Relaxed structures from a DFT study of interstitial H in amorphous InGaZnO4 of low density (5.53 g/cm³)

They can include metastable forms and reference structures, such as a clean host or a free molecule. Learned potentials proposed many of the starting structures, and made any amorphous part.

A periodic cell (Ga24HIn24O96Zn24, charge +1), relaxed in HSE06:
169
Lattice="13.0894 0 0 0 13.0894 0 0 0 13.0894" pbc="T T T"
In 1.109 0.256 0.052
Ga 4.004 0.826 0.1
O 7.662 2.243 0.137
Ga 9.427 2.442 0.115
Zn 3.695 4.111 0.224
O 9.778 6.89 0.231
O 8.056 9.487 0.151
O 9.679 4.295 0.253
In 9.728 10.784 0.326
O 11.592 11.976 0.318
In 12.989 10.304 0.536
O 4.691 2.435 0.654
O 1.842 3.602 0.746
Zn 11.484 7.584 0.802
O 13.057 6.216 0.941
O 4.273 10.452 0.86
O 5.361 7.971 1.042
Zn 5.769 11.69 1.056
Ga 6.395 2.085 1.342
O 1.46 8.929 1.32
O 2.923 0.044 1.393
Zn 2.579 11.028 1.381
O 10.4 1.845 1.542
O 11.247 9.449 1.515
O 0.113 1.153 1.599
Zn 7.253 8.584 1.576
O 4.205 5.257 1.939
In 9.294 5.646 1.922
O 0.812 11.468 2.045
O 9.285 12.036 1.96
O 6.154 0.352 2.06
Ga 1.08 2.622 2.126
Ga 5.603 6.446 2.072
O 7.442 6.601 2.086
In 11.224 0.021 2.157
O 6.574 10.428 2.377
Zn 4.724 9.325 2.46
O 12.747 3.692 2.741
O 6.066 3.155 2.848
Ga 11.048 2.893 2.904
Zn 4.077 3.452 2.914
O 11.028 6.747 2.893
In 12.946 5.729 2.959
Ga 8.068 11.283 3.066
Zn 1.619 8.682 3.222
O 2.496 2.337 3.262
Zn 2.74 0.414 3.354
O 9.859 4.204 3.368
O 3.13 9.873 3.385
In 11.119 9.745 3.553
O 9.017 9.832 3.648
Zn 3.332 6.151 3.724
O 1.511 6.772 3.708
O 4.926 7.37 3.656
O 11.66 11.746 3.722
Ga 5.87 0.162 3.818
Ga 0.376 11.463 3.782
O 11.302 1.405 3.966
O 0.25 9.662 4.399
O 4.265 12.672 4.352
O 7.358 12.303 4.482
Ga 6.58 3.184 4.577
O 3.747 4.432 4.641
O 1.649 12.354 4.688
Ga 10.898 6.739 4.765
O 8.236 2.451 4.962
O 7.51 7.696 5.004
O 12.427 5.733 5.114
In 3.514 10.835 5.138
O 5.859 1.542 5.16
Ga 5.725 8.08 5.18
O 10.646 8.507 5.209
Ga 8.804 8.935 5.231
O 6.439 4.732 5.489
O 5.377 9.852 5.452
In 9.409 3.969 5.551
O 9.517 5.968 5.596
Ga 11.319 1.257 5.775
Zn 1.309 6.501 5.793
In 7.966 0.668 5.936
Zn 2.667 3.396 5.916
Ga 4.675 5.344 6.057
O 3.207 6.662 6.065
O 11.058 3.06 6.303
Ga 0.681 9.642 6.28
Zn 6.728 10.934 6.257
O 2.678 1.594 6.386
O 9.887 0.324 6.479
In 4.512 0.75 6.572
In 7.621 6.212 6.592
O 2.487 9.664 6.56
O 8.311 9.981 6.605
O 5.607 6.925 6.69
O 0.275 7.914 6.741
In 1.398 13.002 6.694
O 12.792 1.059 6.795
In 12.434 4.398 6.824
O 1.334 4.605 6.865
O 3.435 12.099 6.937
O 13.004 11.15 7.011
O 6.466 12.716 7.068
O 4.159 4.185 7.369
O 8.599 4.472 7.607
Zn 3.863 7.593 7.633
O 11.638 5.841 8.099
O 8.521 7.281 8.1
Ga 12.208 7.596 8.064
Zn 8.902 9.172 8.272
Zn 9.526 0.213 8.422
Zn 2.549 4.736 8.44
In 3.353 10.668 8.4
In 11.492 11.136 8.438
O 11.039 8.954 8.519
O 4.719 9.127 8.491
O 8.004 1.419 8.569
O 4.947 1.351 8.659
O 9.395 11.274 8.735
Ga 6.512 0.37 8.825
Zn 12.768 1.094 8.791
O 1.391 0.124 8.882
In 9.695 5.835 8.902
Zn 4.828 3.374 9.022
Zn 8.027 3.329 9.105
O 2.841 6.58 9.195
O 11.212 0.099 9.271
O 12.424 2.981 9.335
O 1.726 10.033 9.433
O 2.921 3.209 9.616
H 0.175 3.244 9.734
O 0.009 7.564 9.734
In 2.975 1.159 9.847
O 6.403 4.073 9.843
Zn 1.877 8.237 9.897
Ga 5.804 8.755 9.929
O 7.638 9.121 10.029
O 3.636 12.129 9.996
O 6.608 12.121 10.03
O 9.632 4.191 10.313
O 5.349 7.036 10.4
O 12.219 10.887 10.39
In 8.393 11.053 10.544
In 1.094 11.694 10.515
Zn 12.987 5.934 10.646
O 10.266 6.846 10.707
In 11.599 8.857 10.674
Ga 11.181 3.247 10.782
Ga 6.181 5.473 11.002
Ga 3.486 6.372 10.982
Ga 5.075 11.737 11.063
O 0.087 0.389 11.312
O 5.272 9.93 11.252
In 11.191 12.911 11.441
O 9.923 9.663 11.495
O 12.209 4.524 11.594
O 10.498 1.887 11.748
O 1.626 5.828 11.686
O 7.774 6.101 11.657
O 2.963 8.048 11.709
In 8.58 8.077 11.79
O 2.731 1.067 11.909
O 4.518 5.116 11.87
Ga 9.575 5.483 11.933
O 9.259 12.267 11.905
O 12.661 8.51 12.423
O 1.433 11.311 12.542
O 5.301 12.747 12.561
Zn 4.39 8.988 12.702
Zn 0.528 4.58 12.931
In 1.355 7.491 13.004

A periodic cell (Ga24HIn24O96Zn24, charge +1), relaxed in r2SCAN:
169
Lattice="13.0894 0 0 0 13.0894 0 0 0 13.0894" pbc="T T T"
In 1.251 0.17 0.012
Ga 4.094 0.837 0.134
Ga 9.563 2.469 0.097
O 7.985 9.506 0.148
Zn 3.785 4.147 0.235
O 9.78 6.91 0.245
O 7.834 2.096 0.265
O 9.709 4.313 0.292
In 9.687 10.771 0.31
O 11.532 12.026 0.386
In 12.954 10.342 0.521
O 4.795 2.458 0.635
O 1.917 3.775 0.722
Zn 11.498 7.596 0.747
O 13.033 6.234 0.943
O 4.265 10.434 0.861
O 5.365 7.948 1.027
H 12.443 1.703 1.07
Zn 5.778 11.65 1.078
O 1.423 8.976 1.343
O 2.954 0.049 1.398
O 0.238 1.393 1.377
O 10.733 1.845 1.428
Ga 6.476 2.069 1.376
O 11.213 9.458 1.469
Zn 2.563 10.941 1.454
Zn 7.263 8.564 1.597
O 9.097 12.027 1.945
O 4.249 5.234 1.967
In 9.333 5.692 1.968
O 0.793 11.595 2.006
O 6.114 0.338 2.074
Ga 1.247 2.812 2.112
Ga 5.614 6.445 2.091
O 7.456 6.621 2.13
In 10.937 12.975 2.274
O 6.525 10.371 2.424
Zn 4.715 9.286 2.468
O 12.825 3.691 2.765
Ga 11.141 2.873 2.945
O 6.138 3.163 2.863
Zn 4.167 3.466 2.954
In 12.909 5.767 2.988
O 11.025 6.886 2.969
Ga 8.015 11.191 3.141
O 2.589 2.319 3.214
Zn 1.635 8.645 3.239
O 9.942 4.181 3.33
Zn 2.75 0.391 3.359
O 3.101 9.91 3.353
In 11.148 9.549 3.542
O 9.027 9.752 3.631
O 1.516 6.771 3.684
O 4.888 7.406 3.651
O 11.592 11.615 3.728
Ga 5.881 0.159 3.842
Zn 3.316 6.158 3.789
Ga 0.332 11.454 3.754
O 11.283 1.301 3.923
O 0.261 9.643 4.377
O 4.262 12.693 4.387
O 7.357 12.286 4.521
Ga 6.627 3.183 4.604
O 3.717 4.409 4.657
O 1.613 12.357 4.662
Ga 10.947 6.729 4.884
O 8.286 2.45 4.966
O 7.461 7.727 5.013
O 12.45 5.708 5.128
In 3.487 10.846 5.138
O 5.889 1.546 5.182
Ga 5.686 8.106 5.191
O 10.649 8.501 5.331
Ga 8.803 8.912 5.261
O 9.405 5.997 5.436
In 9.469 3.997 5.536
O 6.405 4.733 5.498
O 5.354 9.882 5.45
Ga 11.322 1.234 5.768
Zn 1.191 6.372 5.827
In 7.959 0.688 6.003
Zn 2.635 3.413 5.982
O 3.112 6.614 6.048
O 11.16 3.069 6.086
Ga 4.635 5.335 6.077
Ga 0.695 9.619 6.276
Zn 6.713 10.936 6.271
O 2.648 1.592 6.364
O 9.902 0.304 6.489
In 4.491 0.756 6.573
In 7.584 6.205 6.567
O 2.511 9.606 6.552
O 8.312 10.01 6.602
O 5.54 6.931 6.68
O 0.266 7.907 6.733
In 1.362 12.995 6.707
O 12.787 1.094 6.813
O 3.39 12.099 6.943
O 1.298 4.566 6.962
O 13.031 11.151 6.993
O 6.427 12.7 7.083
In 12.437 4.095 7.268
O 4.141 4.165 7.386
O 8.633 4.466 7.575
Zn 3.76 7.635 7.562
O 11.546 5.859 8.019
Ga 12.169 7.588 8.029
O 8.484 7.302 8.066
Zn 8.896 9.191 8.266
Zn 9.565 0.241 8.449
In 3.362 10.662 8.408
In 11.5 11.147 8.432
O 8.006 1.42 8.51
Zn 2.533 4.712 8.509
O 11.014 8.964 8.51
O 4.716 9.11 8.45
O 4.946 1.361 8.663
O 9.389 11.302 8.73
Ga 6.505 0.37 8.826
O 1.372 0.16 8.899
Zn 12.792 1.218 8.864
In 9.651 5.865 8.919
Zn 4.867 3.393 9.034
O 12.226 3.048 9.113
Zn 8.065 3.333 9.085
O 2.837 6.587 9.182
O 11.26 0.1 9.271
O 1.692 10.004 9.381
O 3.01 3.242 9.689
O 13.078 7.526 9.698
O 6.45 4.083 9.828
In 2.978 1.185 9.858
Zn 1.85 8.213 9.865
Ga 5.803 8.751 9.892
O 7.638 9.126 10.003
O 3.606 12.119 10.018
O 6.591 12.127 10.035
O 9.598 4.221 10.329
O 5.364 7.036 10.382
O 12.2 10.878 10.41
In 8.385 11.067 10.541
In 1.087 11.674 10.479
Ga 11.225 3.277 10.632
Zn 13.031 5.87 10.57
O 10.238 6.892 10.714
In 11.575 8.825 10.662
Ga 6.205 5.481 10.994
Ga 3.5 6.384 10.97
Ga 5.062 11.729 11.077
O 5.266 9.918 11.23
O 0.12 0.368 11.35
In 11.199 12.926 11.447
O 9.903 9.67 11.504
O 12.15 4.571 11.592
O 10.571 1.932 11.693
O 1.631 5.848 11.66
O 7.785 6.089 11.689
O 2.972 8.063 11.703
In 8.544 8.078 11.793
O 2.819 1.081 11.933
O 4.548 5.133 11.864
Ga 9.616 5.48 11.945
O 9.252 12.295 11.908
O 12.668 8.529 12.407
O 1.457 11.23 12.507
O 5.348 12.717 12.584
Zn 4.41 8.977 12.695
Zn 0.518 4.621 12.879
In 1.363 7.516 13.004

A periodic cell (Ga24HIn24O96Zn24, charge +1), relaxed in HSE06:
169
Lattice="13.0894 0 0 0 13.0894 0 0 0 13.0894" pbc="T T T"
Ga 4.087 0.836 0.112
Ga 9.565 2.465 0.1
Zn 3.812 4.146 0.242
O 9.778 6.893 0.231
O 8.021 9.478 0.153
O 7.854 2.069 0.317
O 9.685 4.307 0.272
In 9.682 10.77 0.3
O 11.511 12.017 0.39
In 12.937 10.351 0.537
O 4.811 2.445 0.603
O 1.933 3.775 0.713
Zn 11.482 7.593 0.784
O 13.057 6.247 0.949
O 4.254 10.435 0.868
O 5.363 7.952 1.046
H 12.447 1.697 1.067
Zn 5.755 11.659 1.081
O 0.254 1.405 1.345
O 1.408 8.992 1.341
O 2.948 0.054 1.377
O 10.757 1.845 1.416
Ga 6.465 2.053 1.384
Zn 2.545 10.934 1.439
O 11.214 9.463 1.504
Zn 7.257 8.554 1.587
In 9.321 5.663 1.946
O 9.101 12.019 1.938
O 4.269 5.227 1.974
O 0.783 11.599 2.009
O 6.103 0.329 2.085
Ga 1.254 2.815 2.094
Ga 5.617 6.448 2.105
O 7.457 6.599 2.122
In 10.918 12.986 2.265
O 6.528 10.37 2.413
Zn 4.709 9.296 2.472
O 12.833 3.697 2.748
Ga 11.152 2.879 2.934
O 6.118 3.123 2.884
O 11.009 6.805 2.915
Zn 4.157 3.482 2.982
In 12.931 5.766 2.98
Ga 8 11.206 3.128
O 2.584 2.321 3.202
Zn 1.613 8.667 3.24
Zn 2.75 0.394 3.348
O 9.916 4.148 3.314
O 3.098 9.911 3.365
In 11.13 9.625 3.559
O 1.521 6.785 3.676
O 4.899 7.401 3.665
O 9.022 9.795 3.656
O 11.598 11.66 3.727
Zn 3.318 6.178 3.822
Ga 0.335 11.477 3.755
Ga 5.871 0.163 3.851
O 11.276 1.314 3.915
O 0.241 9.674 4.381
O 4.256 12.686 4.38
O 7.355 12.297 4.51
Ga 6.619 3.175 4.618
O 3.703 4.418 4.676
O 1.605 12.376 4.669
Ga 10.931 6.714 4.822
O 8.271 2.456 5
O 7.466 7.716 5.015
O 12.454 5.741 5.094
In 3.493 10.847 5.139
O 5.883 1.535 5.195
Ga 5.693 8.1 5.201
O 10.639 8.483 5.267
Ga 8.799 8.907 5.251
O 9.415 5.973 5.427
In 9.486 3.982 5.528
O 6.396 4.722 5.509
O 5.354 9.874 5.458
Ga 11.335 1.246 5.757
Zn 1.186 6.388 5.837
In 7.965 0.677 5.987
Zn 2.63 3.418 6.015
O 11.188 3.084 6.076
Ga 4.635 5.334 6.086
O 3.118 6.62 6.066
Ga 0.679 9.638 6.275
Zn 6.718 10.925 6.283
O 2.664 1.591 6.38
O 9.903 0.337 6.478
O 2.489 9.652 6.546
In 4.497 0.751 6.584
In 7.597 6.187 6.553
O 8.306 9.979 6.606
O 5.555 6.921 6.681
O 0.262 7.927 6.745
In 1.373 13.004 6.709
O 12.79 1.081 6.808
O 3.401 12.104 6.94
O 1.28 4.569 6.985
O 13.011 11.153 7.009
O 6.454 12.701 7.08
In 12.432 4.086 7.301
O 4.136 4.179 7.4
O 8.653 4.462 7.567
Zn 3.796 7.595 7.608
O 11.564 5.855 8.041
Ga 12.174 7.588 8.039
O 8.482 7.268 8.058
Zn 8.896 9.157 8.264
Zn 9.578 0.244 8.434
In 3.361 10.668 8.4
In 11.491 11.134 8.437
O 8.018 1.42 8.53
Zn 2.534 4.706 8.525
O 11.008 8.95 8.513
O 4.713 9.121 8.461
O 4.966 1.353 8.651
O 9.396 11.303 8.713
Ga 6.524 0.37 8.822
O 1.378 0.146 8.904
Zn 12.783 1.195 8.858
In 9.661 5.857 8.91
Zn 4.868 3.376 9.035
O 12.209 3.027 9.115
Zn 8.063 3.338 9.079
O 2.838 6.59 9.203
O 11.258 0.081 9.283
O 1.726 10.019 9.41
O 3.012 3.207 9.678
O 13.073 7.542 9.71
In 2.987 1.162 9.847
O 6.446 4.095 9.822
Zn 1.845 8.223 9.888
Ga 5.806 8.762 9.897
O 7.642 9.126 10
O 3.655 12.129 9.985
O 6.621 12.133 10.035
O 9.607 4.229 10.325
O 5.358 7.052 10.385
O 12.201 10.852 10.391
In 8.405 11.062 10.514
In 1.058 11.665 10.48
Ga 11.225 3.279 10.64
Zn 13.018 5.885 10.585
O 10.233 6.888 10.702
In 11.569 8.822 10.668
Ga 6.198 5.494 10.98
Ga 3.495 6.401 10.989
Ga 5.088 11.735 11.061
O 5.282 9.927 11.235
O 0.102 0.345 11.353
O 9.901 9.667 11.494
In 11.187 12.936 11.451
O 12.171 4.554 11.586
O 10.562 1.932 11.691
O 1.62 5.883 11.664
O 7.777 6.103 11.674
O 2.967 8.07 11.727
In 8.56 8.075 11.786
O 2.812 1.06 11.912
O 4.548 5.147 11.857
Ga 9.595 5.481 11.932
O 9.26 12.274 11.891
O 12.643 8.542 12.424
O 1.425 11.236 12.507
O 5.341 12.716 12.573
Zn 4.419 8.987 12.698
Zn 0.539 4.639 12.879
In 1.34 7.543 13.004
In 1.253 0.172 13.085

A periodic cell (Ga24HIn24O96Zn24, charge -1), relaxed in r2SCAN:
169
Lattice="13.0894 0 0 0 13.0894 0 0 0 13.0894" pbc="T T T"
In 1.098 0.205 0.075
Ga 4.019 0.863 0.137
O 7.749 2.139 0.211
Ga 9.494 2.504 0.158
O 9.833 6.941 0.233
O 8.018 9.518 0.188
O 9.625 4.346 0.328
In 9.749 10.782 0.346
O 11.647 12.011 0.325
Zn 3.993 4.215 0.426
O 2.103 3.534 0.515
In 13.055 10.245 0.492
O 4.824 2.428 0.636
Zn 11.517 7.639 0.82
O 4.296 10.45 0.865
O 12.939 6.321 1.034
O 5.375 7.983 1.095
Zn 5.777 11.696 1.089
O 1.545 8.872 1.26
O 2.955 0.025 1.406
Ga 6.476 2.057 1.407
Zn 2.603 10.989 1.436
O 10.498 1.841 1.545
O 11.256 9.505 1.472
O 0.199 1.212 1.587
Zn 7.29 8.625 1.66
Ga 1.19 2.734 1.923
In 9.352 5.717 1.971
O 0.819 11.449 2.038
O 9.276 12.049 1.988
O 6.166 0.33 2.115
O 4.308 5.252 2.063
Ga 5.64 6.506 2.19
O 7.479 6.669 2.188
In 11.229 13.075 2.199
O 6.556 10.46 2.443
Zn 4.732 9.337 2.495
O 12.896 3.707 2.707
Ga 11.232 2.876 2.882
O 6.098 3.139 2.908
Zn 4.127 3.46 3.048
In 12.863 5.765 2.986
O 10.931 6.992 2.962
Ga 8.082 11.293 3.12
O 2.53 2.375 3.182
Zn 1.635 8.628 3.165
Zn 2.689 0.448 3.342
O 10.078 4.23 3.341
O 3.105 9.911 3.368
In 11.111 9.591 3.54
O 8.987 9.769 3.617
O 1.503 6.769 3.696
O 4.859 7.425 3.717
O 11.638 11.64 3.723
Ga 0.358 11.392 3.782
Ga 5.883 0.164 3.877
Zn 3.294 6.198 3.927
O 11.394 1.364 3.969
O 0.276 9.593 4.412
O 4.239 12.742 4.407
Ga 6.62 3.214 4.644
O 7.377 12.32 4.551
O 3.667 4.391 4.732
O 1.623 12.341 4.676
Ga 10.864 6.786 4.854
O 8.289 2.525 4.993
O 7.394 7.769 5.041
O 12.367 5.79 5.056
In 3.45 10.866 5.146
O 5.901 1.558 5.226
O 9.302 6.019 5.323
Ga 5.625 8.127 5.266
O 10.6 8.553 5.344
Ga 8.753 8.941 5.255
In 9.58 4.034 5.506
O 5.319 9.916 5.472
O 6.269 4.711 5.577
Ga 11.341 1.274 5.797
Zn 1.095 6.341 5.795
Zn 2.456 3.348 5.857
In 7.943 0.759 6.043
O 3.043 6.607 6.08
O 11.177 3.079 6.242
Ga 4.523 5.306 6.2
Ga 0.69 9.552 6.306
Zn 6.703 10.965 6.265
O 2.612 1.577 6.414
O 9.889 0.334 6.482
In 7.535 6.183 6.534
In 4.46 0.744 6.561
O 2.517 9.583 6.582
O 8.285 10.029 6.611
O 5.476 6.922 6.721
In 1.326 12.949 6.727
O 1.192 4.506 6.769
O 0.274 7.86 6.828
O 12.751 1.016 6.905
O 13.04 11.09 7.033
O 3.365 12.088 6.973
O 6.363 12.707 7.094
In 12.434 4.061 7.521
O 8.56 4.476 7.489
O 3.946 4.221 7.565
Zn 3.712 7.665 7.587
O 11.39 5.855 7.907
O 8.397 7.301 8.045
Ga 12.153 7.508 8.107
Zn 8.874 9.166 8.268
Zn 9.559 0.192 8.422
O 7.965 1.384 8.449
In 3.362 10.63 8.429
Zn 2.287 4.823 8.501
O 10.999 8.919 8.519
O 4.764 9.128 8.455
In 11.488 11.065 8.47
O 4.9 1.383 8.695
O 9.365 11.255 8.732
Ga 6.463 0.354 8.838
O 1.386 0.084 8.919
In 9.547 5.856 8.922
Zn 12.773 1.102 8.979
Zn 8 3.324 9.007
Zn 4.755 3.432 9.115
O 12.097 2.875 9.212
H 0.709 4.787 9.22
O 2.878 6.67 9.183
O 11.209 0.006 9.319
O 1.744 9.966 9.465
O 6.388 4.075 9.809
O 13.026 7.412 9.784
In 3.009 1.054 9.852
O 2.877 3.183 9.922
Zn 1.75 8.156 9.932
Ga 5.807 8.74 9.918
O 7.628 9.129 10.038
O 3.66 12.092 10.035
O 6.606 12.128 10.069
O 9.418 4.14 10.181
O 5.394 7.022 10.435
O 12.216 10.784 10.419
In 1.045 11.626 10.514
Ga 11.031 3.286 10.63
Zn 0.089 5.563 10.576
O 10.12 6.98 10.649
In 8.421 11.042 10.575
In 11.55 8.73 10.704
Ga 6.277 5.453 11.031
Ga 3.569 6.391 10.957
Ga 5.093 11.689 11.117
O 0.099 0.384 11.297
O 5.223 9.877 11.271
O 11.668 4.805 11.473
O 9.913 9.67 11.541
In 11.162 12.982 11.497
O 1.803 5.603 11.614
O 10.482 1.94 11.744
Zn 2.196 3.573 11.695
O 7.836 6.058 11.724
O 2.924 7.965 11.784
In 8.534 8.052 11.836
O 2.728 1.195 11.942
O 4.588 5.079 11.872
Ga 9.898 5.523 11.971
O 9.238 12.291 11.953
O 12.732 8.486 12.398
O 1.497 11.308 12.531
O 5.288 12.748 12.586
Zn 4.324 8.947 12.749
In 1.321 7.246 13.035

A periodic cell (Ga24HIn24O96Zn24, charge -1), relaxed in HSE06:
169
Lattice="13.0894 0 0 0 13.0894 0 0 0 13.0894" pbc="T T T"
In 1.115 0.202 0.06
Ga 4.023 0.843 0.13
O 7.751 2.119 0.249
Ga 9.484 2.497 0.156
O 9.837 6.921 0.212
O 8.053 9.484 0.191
O 9.599 4.336 0.301
In 9.742 10.775 0.341
O 11.619 11.996 0.328
Zn 4.012 4.196 0.418
O 2.114 3.517 0.48
In 13.03 10.255 0.512
O 4.832 2.406 0.615
Zn 11.502 7.628 0.858
O 4.289 10.447 0.877
O 12.976 6.35 1.04
O 5.37 7.981 1.113
Zn 5.763 11.695 1.099
O 1.529 8.903 1.266
O 2.962 0.009 1.401
Ga 6.461 2.041 1.421
Zn 2.581 10.974 1.419
O 0.203 1.213 1.545
O 10.512 1.84 1.527
O 11.253 9.504 1.514
Zn 7.277 8.608 1.642
Ga 1.188 2.732 1.887
In 9.331 5.68 1.94
O 0.805 11.456 2.043
O 9.284 12.036 1.986
O 6.162 0.319 2.136
O 4.322 5.236 2.054
Ga 5.634 6.497 2.194
O 7.472 6.638 2.171
In 11.224 13.083 2.183
O 6.565 10.451 2.436
Zn 4.723 9.342 2.5
O 12.887 3.709 2.664
Ga 11.227 2.879 2.87
O 6.073 3.104 2.931
O 10.911 6.882 2.897
In 12.891 5.754 2.968
O 2.523 2.373 3.139
Zn 4.105 3.478 3.069
Ga 8.069 11.309 3.113
Zn 1.615 8.647 3.173
Zn 2.697 0.453 3.334
O 10.028 4.186 3.328
O 3.104 9.908 3.391
In 11.095 9.688 3.563
O 1.507 6.781 3.694
O 4.87 7.409 3.726
O 8.988 9.818 3.651
O 11.654 11.695 3.731
Ga 0.371 11.419 3.788
Ga 5.877 0.167 3.896
O 11.397 1.377 3.958
Zn 3.292 6.216 3.966
O 0.264 9.629 4.422
O 4.238 12.737 4.416
O 7.376 12.329 4.551
Ga 6.603 3.203 4.659
O 1.625 12.356 4.692
O 3.655 4.398 4.756
Ga 10.851 6.765 4.778
O 8.266 2.523 5.021
O 12.371 5.809 5.016
O 7.408 7.751 5.036
O 5.892 1.549 5.247
Ga 8.757 8.931 5.246
In 3.457 10.864 5.155
O 9.324 5.998 5.34
Ga 5.643 8.12 5.263
O 10.6 8.531 5.269
In 9.577 4.015 5.493
O 5.323 9.904 5.475
O 6.264 4.7 5.593
Ga 11.351 1.282 5.784
Zn 1.082 6.359 5.796
Zn 2.475 3.373 5.949
In 7.942 0.755 6.046
O 3.046 6.614 6.097
O 11.187 3.089 6.228
Ga 4.527 5.311 6.211
Ga 0.684 9.572 6.31
Zn 6.713 10.954 6.27
O 2.627 1.578 6.436
O 9.89 0.358 6.47
In 7.546 6.167 6.524
In 4.462 0.734 6.575
O 2.506 9.613 6.589
O 8.28 9.991 6.615
O 5.489 6.92 6.715
In 1.336 12.961 6.736
O 1.167 4.532 6.798
O 0.266 7.881 6.832
O 12.754 1.01 6.896
O 13.028 11.095 7.05
O 3.367 12.089 6.973
O 6.378 12.703 7.096
In 12.42 4.054 7.529
O 8.571 4.471 7.48
O 3.926 4.237 7.574
Zn 3.736 7.665 7.604
O 11.413 5.848 7.94
O 8.386 7.268 8.045
Ga 12.155 7.511 8.111
Zn 8.873 9.131 8.269
Zn 9.574 0.195 8.408
O 7.971 1.384 8.445
In 3.371 10.646 8.433
Zn 2.275 4.868 8.514
O 10.99 8.907 8.515
O 4.768 9.145 8.465
In 11.479 11.052 8.471
O 4.911 1.381 8.688
O 9.375 11.258 8.713
Ga 6.474 0.356 8.835
O 1.394 0.081 8.933
In 9.555 5.848 8.909
Zn 12.761 1.089 8.972
Zn 7.993 3.332 9
Zn 4.742 3.423 9.119
O 12.085 2.869 9.207
O 2.881 6.694 9.201
H 0.714 4.738 9.271
O 11.207 13.08 9.335
O 1.783 9.994 9.498
O 6.378 4.091 9.795
O 13.029 7.431 9.787
In 3.019 1.038 9.861
O 2.889 3.154 9.941
Zn 1.751 8.18 9.946
Ga 5.816 8.753 9.921
O 7.638 9.133 10.033
O 3.732 12.108 9.995
O 6.649 12.145 10.073
O 9.421 4.147 10.17
O 5.39 7.042 10.442
O 12.222 10.746 10.388
In 1.01 11.623 10.519
Ga 11.024 3.286 10.625
Zn 0.074 5.587 10.588
O 10.123 6.976 10.632
In 8.449 11.037 10.55
In 11.547 8.722 10.709
Ga 6.271 5.467 11.015
Ga 3.569 6.417 10.974
Ga 5.133 11.701 11.104
O 0.077 0.359 11.306
O 5.251 9.89 11.274
O 11.658 4.798 11.47
O 9.915 9.666 11.533
In 11.147 12.999 11.509
O 1.795 5.646 11.621
O 10.466 1.943 11.736
Zn 2.177 3.635 11.67
O 7.83 6.071 11.701
O 2.928 7.982 11.803
In 8.554 8.045 11.826
O 2.733 1.119 11.934
O 4.584 5.092 11.861
O 9.245 12.269 11.942
Ga 9.892 5.52 11.953
O 12.71 8.506 12.414
O 1.459 11.303 12.53
O 5.3 12.737 12.588
Zn 4.347 8.961 12.747
In 1.313 7.296 13.033
